Relaxed structures from a DFT study of an N vacancy near the interface of SiO2 on Si3N4

They can include metastable forms and reference structures, such as a clean host or a free molecule. Learned potentials proposed many of the starting structures, and made any amorphous part.

A periodic cell (H11N80O75Si97, charge -2, net moment 1 μB), relaxed in HSE06:
263
Lattice="11.3 0 0 0 11.3 0 0.0291 0.0511 25.4063" pbc="T T T"
Si 1.05 7.872 -0.001
O 6.31 10.079 0.139
N 1.789 6.403 0.343
Si 6.875 8.562 0.251
Si 3.221 9.654 0.337
O 10.521 10.497 0.297
O 9.004 5.865 0.365
N 10.719 7.793 0.422
Si 9.627 2.16 0.662
O 5.029 5.874 0.784
N 4.218 8.304 0.812
O 11.078 2.865 0.864
N 1.696 9.17 0.918
Si 1.141 1.933 0.993
Si 6.144 4.74 1.086
N 3.784 11.069 1.092
N 8.322 3.023 1.285
Si 3.476 3.769 1.343
Si 5.513 10.843 1.287
Si 10.021 6.554 1.43
O 2.551 2.456 1.544
N 6.281 0.973 1.584
N 5.106 3.458 1.699
N 9.26 0.771 1.775
N 6.658 7.9 1.83
Si 10.634 11.029 1.864
N 11.205 5.443 1.997
Si 1.536 6.043 1.975
N 0.666 0.8 2.15
Si 7.785 1.523 2.065
N 2.71 4.9 2.335
N 7.137 5.222 2.43
Si 5.057 8.347 2.381
Si 1.347 9.071 2.632
Si 5.522 2.089 2.684
Si 8.052 3.821 2.799
N 11.013 9.672 2.838
N 5.218 9.989 2.8
N 9.188 7.051 2.922
Si 3.767 10.967 2.899
Si 7.432 6.866 2.974
H 10.289 8.984 3.007
N 1.566 7.406 3.117
N 7.083 2.474 3.389
H 3.766 6.681 3.395
Si 11.004 4.553 3.464
N 2.405 10.108 3.532
N 4.308 1.22 3.567
N 0.856 3.333 3.673
N 9.484 3.818 3.749
N 4.426 7.396 3.667
Si 0.65 1.627 3.756
Si 2.499 3.958 3.823
H 9.689 1.86 4.093
N 10.403 1.203 4.369
N 11.236 5.913 4.645
Si 9.741 6.688 4.579
N 6.848 7.339 4.575
N 1.91 1.108 4.794
Si 1.521 6.669 4.753
Si 3.381 2.037 4.889
N 2.51 5.29 4.865
Si 1.895 10.708 5.101
H 7.396 2.452 5.239
N 8.514 5.556 5.167
Si 5.256 7.145 5.158
Si 9.044 3.99 5.473
N 0.313 10.425 5.668
Si 10.255 0.322 5.772
N 9.302 7.805 5.843
Si 7.824 6.86 5.925
N 8.049 2.707 5.983
N 4.9 5.632 5.978
N 1.958 7.599 6.163
Si 3.388 4.773 6.264
H 10.985 4.817 6.316
N 3.069 10.17 6.267
N 8.888 10.717 6.29
N 4.115 1.616 6.445
N 5.078 8.261 6.523
H 5.521 10.725 6.455
N 10.252 4.19 6.621
Si 3.381 8.535 6.775
Si 9.284 9.125 6.897
Si 4.258 11.267 6.957
N 10.729 0.899 7.284
Si 5.815 5.291 7.418
N 7.027 6.583 7.395
Si 0.347 10.68 7.366
Si 4.344 3.021 7.462
N 2.229 5.215 7.534
Si 7.42 2.515 7.588
N 6.055 3.573 7.644
N 7.687 9.184 7.733
Si 1.843 6.827 7.778
Si 6.328 8.154 7.833
Si 7.917 10.935 7.776
N 6.754 0.935 7.984
N 10.762 9.326 7.953
N 1.607 0.245 8.136
Si 10.28 3.797 8.248
N 0.611 3.167 8.344
N 3.169 7.764 8.334
Si 0.509 1.513 8.422
N 8.918 2.761 8.518
Si 2.005 4.033 8.743
N 4.179 11.098 8.702
N 4.926 5.595 8.837
N 3.358 3.028 8.922
N 0.612 7.031 8.989
N 8.876 11.192 9.175
Si 0.256 8.679 9.311
Si 5.609 0.569 9.384
Si 4.293 7.046 9.433
N 5.608 8.176 9.444
Si 2.579 11.087 9.448
Si 9.381 1.493 9.576
H 5.173 4.928 9.555
N 10.236 4.915 9.551
N 1.698 9.632 9.882
N 11.047 1.272 9.97
H 9.333 5.025 9.986
N 1.682 4.826 10.248
Si 0.257 5.784 10.196
N 6.49 10.636 10.227
N 5.216 1.748 10.43
Si 3.68 2.295 10.498
N 2.343 1.076 10.686
Si 8.034 11.2 10.653
Si 5.872 9.18 10.806
N 10.906 8.757 10.899
N 8.424 1.596 10.974
N 3.833 6.529 11.031
H 8.807 7.108 11.008
Si 0.65 0.917 11.353
Si 2.899 5.057 11.41
Si 1.173 9.286 11.468
Si 9.979 7.601 11.745
N 3.609 3.536 11.786
N 11.163 6.314 11.834
O 7.026 8.765 11.925
N 4.471 9.211 11.896
N 8.699 10.782 12.222
Si 3.756 7.683 12.298
N 0.918 10.733 12.294
N 2.035 8.091 12.422
Si 9.071 1.196 12.471
N 10.769 1.644 12.593
O 2.226 5.513 12.835
O 5.625 4.764 12.942
Si 1.134 6.696 12.933
Si 7.425 9.972 12.975
N 6.086 11.096 13.038
Si 4.527 3.571 13.258
N 9.614 8.213 13.305
Si 4.607 10.282 13.285
H 10.127 9.074 13.461
O 3.258 11.151 13.525
O 8.041 1.667 13.668
O 5.401 2.296 13.686
N 4.668 7.091 13.74
Si 1.692 10.8 13.792
Si 6.506 1.184 13.943
Si 6.016 5.999 13.896
O 7.47 6.779 13.889
Si 0.107 1.935 14.118
O 1.17 3.142 14.208
O 0.795 6.959 14.515
Si 8.418 7.981 14.495
O 0.934 0.636 14.625
O 3.599 3.796 14.64
N 7.571 9.471 14.633
O 1.489 9.505 14.714
N 4.847 9.583 14.883
O 10.255 2.207 15.206
Si 4.515 7.956 15.22
O 6.204 5.211 15.317
Si 2.245 3.337 15.412
Si 1.52 8.08 15.444
O 6.412 0.559 15.465
Si 6.29 10.224 15.596
O 3.039 7.675 15.798
O 9.117 7.79 15.944
O 2.424 1.921 16.252
O 5.6 7.431 16.342
O 1.523 4.398 16.468
Si 6.321 6.012 16.702
Si 10.252 2.012 16.794
O 10.482 5.805 16.826
O 0.834 8.263 16.892
O 8.769 1.554 17.173
Si 9.293 6.821 17.214
O 6.174 9.984 17.219
O 0.096 0.99 17.275
O 7.811 6.151 17.336
Si 1.702 0.925 17.358
Si 0.202 4.689 17.395
O 10.58 3.383 17.548
O 1.975 10.602 17.494
O 5.492 5.137 17.74
Si 1.228 9.276 18.101
O 4.715 2.792 18.354
Si 7.992 1.786 18.555
O 7.301 3.252 18.606
O 9.669 7.533 18.637
Si 5.855 10.771 18.597
O 6.851 0.705 18.716
O 2.288 1.583 18.724
Si 5.824 3.916 18.721
O 11.102 9.722 18.737
O 4.402 0.166 18.75
O 0.581 5.12 18.892
Si 3.853 1.649 19.11
O 2.097 8.42 19.205
Si 9.989 8.854 19.534
O 9.064 1.472 19.715
O 8.57 9.577 19.778
O 6.048 9.832 19.913
O 5.738 4.622 20.164
O 3.834 6.568 20.205
Si 0.736 4.972 20.488
Si 2.502 7.475 20.48
O 3.946 2.124 20.648
O 1.843 3.812 20.699
O 1.315 6.437 20.919
Si 7.372 9.825 20.855
O 10.617 8.73 21.034
Si 4.836 5.609 21.07
Si 8.972 0.967 21.249
O 10.65 4.541 21.269
Si 3.133 3.238 21.488
O 7.663 11.307 21.497
O 10.231 11.33 21.626
O 2.87 8.441 21.733
O 3.989 4.536 21.943
O 8.959 2.393 22.02
O 5.8 6.521 21.959
O 7.268 8.683 21.997
Si 10.835 9.921 22.145
Si 10.046 3.536 22.441
O 1.109 10.228 22.386
O 2.663 2.427 22.773
O 11.295 2.657 22.929
Si 6.818 7.371 22.876
Si 2.175 9.17 22.993
O 8.091 6.442 23.266
O 10.115 9.39 23.479
Si 1.405 2.881 23.653
O 9.344 4.308 23.675
O 1.468 4.554 23.749
O 1.262 8.11 23.809
O 3.676 6.494 24.01
O 3.209 9.778 24.085
Si 8.339 5.327 24.44
N 6.115 7.736 24.384
Si 2.551 5.441 24.599
H 9.499 1.755 24.687
O 1.46 1.774 24.827
O 6.938 4.71 25.012
Si 4.714 7.107 25.135
Si 9.963 9.184 25.076
O 3.385 4.192 25.187
O 8.44 8.818 25.32

A periodic cell (H11N80O75Si97, charge -3), relaxed in HSE06:
263
Lattice="11.3 0 0 0 11.3 0 0.0291 0.0511 25.4063" pbc="T T T"
O 6.287 10.118 0.149
O 8.991 5.906 0.347
N 1.739 6.452 0.3
Si 6.851 8.602 0.252
O 10.486 10.544 0.314
N 10.688 7.844 0.42
Si 3.208 9.691 0.354
Si 9.593 2.179 0.676
O 5.042 5.907 0.76
N 4.201 8.332 0.813
O 11.045 2.884 0.852
N 1.675 9.213 0.919
Si 1.11 1.952 0.983
Si 6.139 4.755 1.067
N 3.772 11.101 1.112
N 8.289 3.05 1.287
Si 3.463 3.794 1.339
Si 5.495 10.874 1.311
Si 10 6.589 1.427
O 2.536 2.473 1.459
N 6.256 1.004 1.613
N 5.102 3.482 1.67
N 9.235 0.805 1.806
N 6.649 7.936 1.827
Si 1.501 6.095 1.941
Si 10.615 11.067 1.889
N 11.18 5.475 1.976
Si 7.754 1.559 2.09
N 0.654 0.828 2.156
N 2.679 4.971 2.243
N 7.131 5.251 2.408
Si 5.042 8.369 2.389
Si 1.336 9.108 2.643
Si 5.483 2.134 2.712
Si 8.036 3.853 2.805
N 10.998 9.703 2.848
N 5.202 10.009 2.814
N 9.173 7.071 2.923
Si 3.764 11.018 2.935
Si 7.418 6.888 2.966
H 10.28 9.012 3.024
N 1.543 7.44 3.101
N 7.058 2.521 3.405
Si 11.006 4.565 3.442
H 3.75 6.683 3.368
N 2.397 10.145 3.542
N 4.305 1.253 3.62
N 0.86 3.356 3.623
N 9.484 3.822 3.733
Si 2.54 3.983 3.719
N 4.422 7.385 3.652
Si 0.671 1.662 3.772
H 9.694 1.848 4.095
N 10.423 1.22 4.392
N 11.235 5.916 4.628
Si 9.736 6.68 4.576
N 6.839 7.32 4.57
Si 1.535 6.652 4.729
N 1.919 1.153 4.83
N 2.527 5.295 4.804
Si 3.373 2.157 4.982
Si 5.241 7.081 5.144
Si 1.914 10.749 5.118
N 8.52 5.537 5.17
H 7.391 2.456 5.258
Si 9.06 3.972 5.467
N 0.332 10.427 5.674
Si 10.273 0.317 5.784
N 9.289 7.788 5.841
N 4.907 5.549 5.93
Si 7.81 6.833 5.92
N 8.064 2.692 5.992
Si 3.391 4.598 6.185
N 1.961 7.578 6.151
H 11.027 4.768 6.3
N 3.083 10.163 6.275
N 8.904 10.702 6.299
N 4.155 1.596 6.51
N 5.066 8.209 6.509
H 5.54 10.676 6.501
N 10.283 4.154 6.607
Si 3.376 8.512 6.76
Si 9.285 9.102 6.896
Si 4.278 11.251 6.977
N 10.741 0.872 7.309
Si 5.776 5.238 7.397
N 7.005 6.551 7.383
Si 0.359 10.653 7.373
Si 4.397 3.006 7.529
N 2.238 5.147 7.489
Si 7.455 2.496 7.606
N 6.112 3.55 7.718
Si 1.869 6.763 7.74
N 7.684 9.159 7.729
Si 6.32 8.12 7.814
Si 7.927 10.908 7.782
N 10.776 9.292 7.95
N 6.782 0.914 8.014
N 1.622 0.208 8.155
Si 10.315 3.765 8.237
N 3.167 7.731 8.322
Si 0.533 1.482 8.434
N 0.638 3.133 8.36
N 8.96 2.727 8.521
Si 2.04 4.005 8.735
N 4.196 11.063 8.731
N 4.922 5.576 8.838
N 3.379 2.995 8.975
N 0.638 6.99 8.973
N 8.901 11.148 9.18
Si 0.281 8.634 9.296
Si 5.623 0.546 9.404
Si 4.291 7.024 9.421
N 5.606 8.157 9.437
N 10.257 4.887 9.54
Si 2.599 11.052 9.462
Si 9.409 1.453 9.569
H 5.214 4.934 9.561
N 1.714 9.594 9.891
N 11.068 1.237 9.982
H 9.35 4.995 9.966
N 1.703 4.804 10.243
Si 0.279 5.755 10.182
N 6.51 10.607 10.239
N 5.224 1.696 10.483
Si 3.691 2.258 10.528
N 2.356 1.032 10.718
Si 8.055 11.168 10.651
Si 5.879 9.152 10.797
N 10.916 8.715 10.887
N 8.445 1.562 10.969
N 3.845 6.509 11.034
H 8.813 7.069 11.012
Si 0.666 0.881 11.359
Si 2.915 5.033 11.406
Si 1.175 9.253 11.467
Si 9.992 7.563 11.738
N 3.617 3.511 11.811
N 11.177 6.28 11.831
O 7.025 8.735 11.931
N 4.478 9.19 11.897
N 8.708 10.754 12.23
Si 3.762 7.662 12.294
N 0.906 10.694 12.305
N 2.042 8.068 12.433
Si 9.083 1.169 12.467
N 10.78 1.618 12.6
O 2.241 5.489 12.837
Si 1.144 6.667 12.931
O 5.642 4.742 12.957
Si 7.424 9.95 12.969
N 6.09 11.077 13.043
Si 4.536 3.553 13.27
N 9.628 8.185 13.3
Si 4.608 10.264 13.276
H 10.124 9.06 13.432
O 3.257 11.128 13.526
O 8.052 1.647 13.664
O 5.409 2.28 13.71
N 4.68 7.074 13.744
Si 1.691 10.774 13.793
Si 6.517 1.166 13.941
Si 6.026 5.984 13.903
O 7.485 6.755 13.897
Si 0.12 1.918 14.118
O 1.184 3.125 14.207
O 0.805 6.932 14.518
Si 8.43 7.965 14.489
O 0.946 0.619 14.631
N 7.575 9.449 14.63
O 3.612 3.786 14.659
O 1.491 9.486 14.727
N 4.848 9.57 14.881
O 10.274 2.209 15.209
Si 4.52 7.945 15.217
O 6.211 5.204 15.332
Si 2.25 3.332 15.414
Si 1.526 8.057 15.444
O 6.429 0.542 15.465
Si 6.294 10.208 15.588
O 3.047 7.656 15.8
O 9.123 7.782 15.946
O 2.419 1.919 16.263
O 5.607 7.432 16.345
O 1.526 4.4 16.464
Si 6.324 6.015 16.71
Si 10.258 2.018 16.796
O 10.479 5.8 16.837
O 0.844 8.245 16.897
O 8.765 1.585 17.161
Si 9.294 6.823 17.223
O 6.166 9.981 17.216
O 0.089 0.981 17.281
O 7.811 6.154 17.35
Si 1.696 0.92 17.363
Si 0.212 4.692 17.398
O 1.973 10.598 17.493
O 10.6 3.381 17.559
O 5.482 5.153 17.749
Si 1.228 9.27 18.099
O 4.696 2.81 18.365
Si 7.983 1.804 18.541
O 7.283 3.266 18.603
O 9.669 7.539 18.645
Si 5.85 10.782 18.585
O 4.399 0.182 18.747
O 6.847 0.716 18.689
O 2.275 1.579 18.732
Si 5.808 3.931 18.73
O 11.099 9.72 18.727
O 0.601 5.135 18.889
Si 3.841 1.659 19.119
O 2.097 8.429 19.21
Si 9.986 8.866 19.539
O 9.054 1.493 19.7
O 8.566 9.591 19.769
O 6.046 9.852 19.906
O 5.73 4.637 20.172
O 3.824 6.582 20.222
Si 0.736 4.99 20.489
Si 2.497 7.495 20.497
O 3.933 2.132 20.657
O 1.843 3.832 20.704
Si 7.369 9.845 20.848
O 1.306 6.458 20.924
O 10.612 8.762 21.04
Si 4.83 5.624 21.085
Si 8.965 0.996 21.238
O 10.639 4.566 21.247
Si 3.124 3.249 21.504
O 7.658 11.333 21.481
O 10.228 0.065 21.604
O 2.859 8.473 21.74
O 8.943 2.426 22
O 3.989 4.544 21.952
O 5.796 6.544 21.958
O 7.258 8.708 21.988
Si 10.834 9.963 22.146
Si 10.035 3.566 22.427
O 1.111 10.278 22.362
O 2.647 2.437 22.782
O 11.285 2.683 22.894
Si 6.806 7.403 22.881
Si 2.166 9.219 22.997
O 8.084 6.478 23.255
O 10.106 9.459 23.481
Si 1.381 2.894 23.656
O 9.338 4.346 23.653
O 1.452 4.565 23.749
O 1.221 8.182 23.797
O 3.655 6.531 24.002
O 3.197 9.819 24.092
Si 8.33 5.36 24.43
N 6.093 7.78 24.375
Si 2.535 5.467 24.601
H 9.456 1.768 24.702
O 1.389 1.765 24.806
O 6.935 4.733 24.985
Si 4.695 7.139 25.131
Si 9.936 9.236 25.082
O 3.392 4.229 25.167
O 8.409 8.863 25.284
Si 1.048 7.979 25.396

A periodic cell (H11N80O75Si97, charge -4, net moment 1 μB), relaxed in HSE06:
263
Lattice="11.3 0 0 0 11.3 0 0.0291 0.0511 25.4063" pbc="T T T"
O 6.299 10.121 0.145
Si 6.86 8.603 0.249
O 8.998 5.916 0.343
N 1.744 6.457 0.29
Si 3.219 9.692 0.348
O 10.487 10.548 0.314
N 10.697 7.846 0.415
Si 9.601 2.179 0.68
O 11.054 2.884 0.846
O 5.064 5.914 0.764
N 4.212 8.332 0.81
N 1.684 9.217 0.908
Si 1.116 1.947 0.98
Si 6.155 4.755 1.068
N 3.786 11.101 1.104
N 8.301 3.053 1.29
Si 5.509 10.878 1.309
O 2.544 2.466 1.44
Si 3.473 3.791 1.371
Si 10.013 6.59 1.426
N 6.269 1.008 1.615
N 5.123 3.482 1.662
N 9.242 0.807 1.811
N 6.665 7.939 1.824
Si 1.507 6.106 1.934
Si 10.622 11.069 1.892
N 11.19 5.474 1.969
Si 7.764 1.564 2.097
N 0.66 0.828 2.155
N 2.685 4.992 2.235
N 7.15 5.255 2.407
Si 5.056 8.37 2.388
Si 1.346 9.111 2.637
Si 5.492 2.141 2.715
Si 8.055 3.857 2.812
N 11.007 9.702 2.84
N 5.216 10.01 2.808
N 9.191 7.076 2.918
Si 3.775 11.017 2.93
Si 7.437 6.892 2.966
H 10.291 9.013 3.031
N 1.554 7.446 3.094
N 7.07 2.527 3.408
Si 11.034 4.56 3.439
H 3.773 6.683 3.377
N 2.409 10.146 3.529
N 4.317 1.248 3.613
N 0.896 3.355 3.619
N 9.509 3.821 3.73
Si 2.586 3.986 3.713
N 4.443 7.391 3.655
Si 0.689 1.663 3.776
H 9.713 1.85 4.117
N 10.445 1.222 4.405
N 11.261 5.913 4.618
Si 9.761 6.678 4.573
N 6.863 7.328 4.566
Si 1.561 6.654 4.725
N 1.94 1.144 4.82
N 2.564 5.301 4.796
Si 3.392 2.14 4.987
Si 5.268 7.093 5.149
Si 1.932 10.741 5.116
N 8.539 5.538 5.159
H 7.417 2.455 5.279
Si 9.086 3.975 5.47
N 0.354 10.426 5.672
Si 10.304 0.324 5.807
N 9.317 7.787 5.833
N 4.938 5.558 5.928
Si 7.837 6.839 5.917
N 8.102 2.691 5.998
N 1.983 7.582 6.14
Si 3.42 4.619 6.186
N 3.12 10.157 6.245
H 11.053 4.769 6.314
N 8.94 10.697 6.307
H 5.587 10.706 6.378
N 4.184 1.597 6.494
N 5.097 8.219 6.51
N 10.302 4.16 6.609
Si 3.402 8.514 6.757
Si 9.322 9.097 6.901
Si 4.337 11.239 6.928
N 10.773 0.862 7.334
Si 5.817 5.239 7.394
N 7.034 6.556 7.378
Si 0.387 10.647 7.377
Si 4.426 3.005 7.517
N 2.259 5.152 7.472
Si 7.497 2.485 7.62
N 6.144 3.547 7.693
Si 1.883 6.766 7.734
N 7.722 9.155 7.738
Si 6.35 8.126 7.824
Si 7.986 10.906 7.806
N 10.806 9.279 7.94
N 6.826 0.896 7.986
N 1.654 0.19 8.14
Si 10.344 3.739 8.236
N 0.672 3.117 8.32
N 3.19 7.722 8.308
Si 0.567 1.463 8.485
N 8.997 2.701 8.54
Si 2.054 4.002 8.717
N 4.264 11.013 8.662
N 4.954 5.573 8.827
N 3.411 3.023 8.95
N 0.646 6.984 8.953
N 8.941 11.145 9.215
Si 0.311 8.633 9.298
Si 5.661 0.535 9.36
Si 4.308 7.014 9.415
N 5.618 8.15 9.437
Si 2.662 11.015 9.422
H 5.199 4.901 9.54
N 10.261 4.89 9.517
Si 9.463 1.452 9.643
N 1.747 9.569 9.875
N 11.13 1.284 10.044
H 9.412 4.824 10.056
N 1.707 4.808 10.216
Si 0.279 5.754 10.164
N 6.514 10.598 10.231
N 5.299 1.747 10.379
Si 3.74 2.231 10.482
N 2.508 0.963 10.623
Si 8.051 11.17 10.666
Si 5.859 9.157 10.798
N 10.925 8.735 10.875
N 8.408 1.558 10.977
N 3.843 6.501 11.019
H 8.816 7.098 10.968
Si 2.91 5.018 11.386
Si 0.826 1.091 11.467
Si 1.172 9.314 11.462
Si 9.989 7.583 11.71
N 3.62 3.499 11.778
N 11.163 6.286 11.805
O 6.977 8.724 11.948
N 4.443 9.189 11.888
Si 3.733 7.657 12.277
N 0.917 10.751 12.289
N 8.633 10.763 12.265
N 2.025 8.078 12.424
Si 8.972 1.192 12.523
N 10.573 1.649 12.7
O 2.228 5.494 12.809
Si 1.129 6.675 12.905
O 5.619 4.703 12.981
Si 7.356 9.951 12.978
N 6.014 11.063 13.056
Si 4.47 3.545 13.273
N 9.6 8.194 13.276
Si 4.539 10.251 13.284
H 10.053 9.095 13.388
O 3.221 11.137 13.581
O 7.901 1.674 13.689
O 5.268 2.237 13.742
N 4.657 7.054 13.732
Si 1.633 10.826 13.798
Si 6.003 5.965 13.898
O 7.463 6.735 13.882
Si 6.402 1.15 13.968
Si 0.045 1.951 14.113
O 1.116 3.165 14.232
O 0.764 6.935 14.491
Si 8.402 7.957 14.464
N 7.524 9.428 14.636
O 0.873 0.645 14.664
O 3.55 3.822 14.659
O 1.43 9.509 14.717
N 4.797 9.541 14.887
Si 4.472 7.917 15.204
O 10.27 2.294 15.287
O 6.197 5.204 15.339
Si 2.193 3.345 15.414
Si 1.477 8.072 15.409
O 6.337 0.512 15.491
Si 6.238 10.176 15.593
O 2.991 7.643 15.77
O 9.099 7.758 15.922
O 2.393 1.933 16.268
O 5.54 7.415 16.357
O 1.488 4.398 16.502
Si 6.285 6.016 16.714
Si 10.251 2.034 16.846
O 10.423 5.77 16.858
O 0.813 8.244 16.881
O 8.755 1.574 17.188
Si 9.256 6.821 17.215
O 6.136 9.949 17.23
O 0.068 0.978 17.324
Si 1.675 0.919 17.352
Si 0.177 4.687 17.432
O 7.764 6.179 17.37
O 1.961 10.594 17.481
O 10.59 3.369 17.676
O 5.454 5.138 17.751
Si 1.213 9.266 18.077
O 4.685 2.792 18.364
Si 7.962 1.792 18.554
O 7.263 3.255 18.616
O 9.641 7.553 18.632
Si 5.833 10.765 18.589
O 6.83 0.699 18.7
O 2.263 1.562 18.732
Si 5.789 3.919 18.73
O 11.093 9.721 18.725
O 4.384 0.165 18.764
O 0.583 5.188 18.906
Si 3.824 1.645 19.116
O 2.08 8.422 19.198
Si 9.975 8.872 19.529
O 9.026 1.492 19.723
O 8.561 9.607 19.773
O 6.036 9.844 19.92
O 5.713 4.63 20.172
O 3.82 6.588 20.22
Si 0.729 5.006 20.497
Si 2.491 7.502 20.49
O 3.918 2.133 20.653
O 1.83 3.838 20.701
Si 7.364 9.846 20.853
O 1.311 6.465 20.951
O 10.601 8.763 21.033
Si 4.821 5.624 21.082
Si 8.953 0.994 21.256
O 10.635 4.574 21.259
Si 3.112 3.252 21.497
O 7.649 11.327 21.505
O 10.221 0.066 21.614
O 2.864 8.487 21.727
O 3.975 4.547 21.95
O 8.94 2.424 22.021
O 5.794 6.538 21.956
O 7.264 8.7 21.986
Si 10.833 9.961 22.141
Si 10.038 3.565 22.433
O 1.11 10.28 22.352
O 2.646 2.434 22.777
O 11.289 2.682 22.892
Si 6.807 7.397 22.878
Si 2.17 9.225 22.988
O 8.087 6.472 23.248
O 10.115 9.457 23.481
Si 1.384 2.887 23.66
O 9.351 4.348 23.663
O 1.463 4.555 23.763
O 1.229 8.187 23.787
O 3.667 6.522 24.006
O 3.204 9.822 24.084
Si 8.339 5.363 24.431
N 6.099 7.78 24.372
Si 2.549 5.457 24.613
H 9.459 1.766 24.707
O 1.384 1.748 24.8
O 6.946 4.733 24.982
Si 4.705 7.136 25.132
Si 9.944 9.237 25.082
O 3.409 4.23 25.188
O 8.416 8.862 25.274
Si 1.056 7.983 25.386
